Relaxed structures from a DFT study of these cases:
- bulk tetragonal (P4mm) BaTiO3; stress-free
- bulk fcc Pt; stress-free
- a shorted capacitor of tetragonal (P4mm) BaTiO3 (001) between Pt(001) electrodes; 17 cation planes thick, ending in TiO2, fcc Pt strained to fit the film, abrupt single-domain model

They can include metastable forms, forms that only their symmetry keeps from distorting, and reference structures, such as a clean host or a free molecule. Many lattices were held, and may come from another functional. Learned potentials proposed many of the starting structures, and made any amorphous part.

A periodic stack of film and electrode (8 Ba, 26 O, 10 Pt and 9 Ti atoms), relaxed in r2SCAN+rVV10 with its third lattice vector free:
53
Lattice="3.9652 0 0 0 3.9652 0 0 0 44.2332" pbc="T T T"
Ba 0 0 0.001
O 1.983 0 1.962
O 0 1.983 1.962
Ti 1.983 1.983 2.066
O 1.983 1.983 3.936
Ba 0 0 4.025
O 1.983 0 5.996
O 0 1.983 5.996
Ti 1.983 1.983 6.103
O 1.983 1.983 7.971
Ba 0 0 8.057
O 1.983 0 10.029
O 0 1.983 10.029
Ti 1.983 1.983 10.135
O 1.983 1.983 12.004
Ba 0 0 12.091
O 1.983 0 14.066
O 0 1.983 14.066
Ti 1.983 1.983 14.173
O 1.983 1.983 16.042
Ba 0 0 16.128
O 1.983 0 18.1
O 0 1.983 18.1
Ti 1.983 1.983 18.206
O 1.983 1.983 20.077
Ba 0 0 20.161
O 1.983 0 22.134
O 0 1.983 22.134
Ti 1.983 1.983 22.235
O 1.983 1.983 24.114
Ba 0 0 24.191
O 1.983 0 26.162
O 0 1.983 26.162
Ti 1.983 1.983 26.253
Ba 0 0 28.208
O 1.983 1.983 28.151
O 1.983 0 30.096
O 0 1.983 30.096
Ti 1.983 1.983 30.222
Pt 1.983 0 32.235
Pt 0 1.983 32.235
Pt 1.983 1.983 34.22
Pt 0 0 34.26
Pt 1.983 0 36.183
Pt 0 1.983 36.183
Pt 0 0 38.11
Pt 1.983 1.983 38.146
Pt 1.983 0 40.126
Pt 0 1.983 40.126
O 1.983 0 42.234
O 0 1.983 42.234
Ti 1.983 1.983 42.257
O 1.983 1.983 44.14
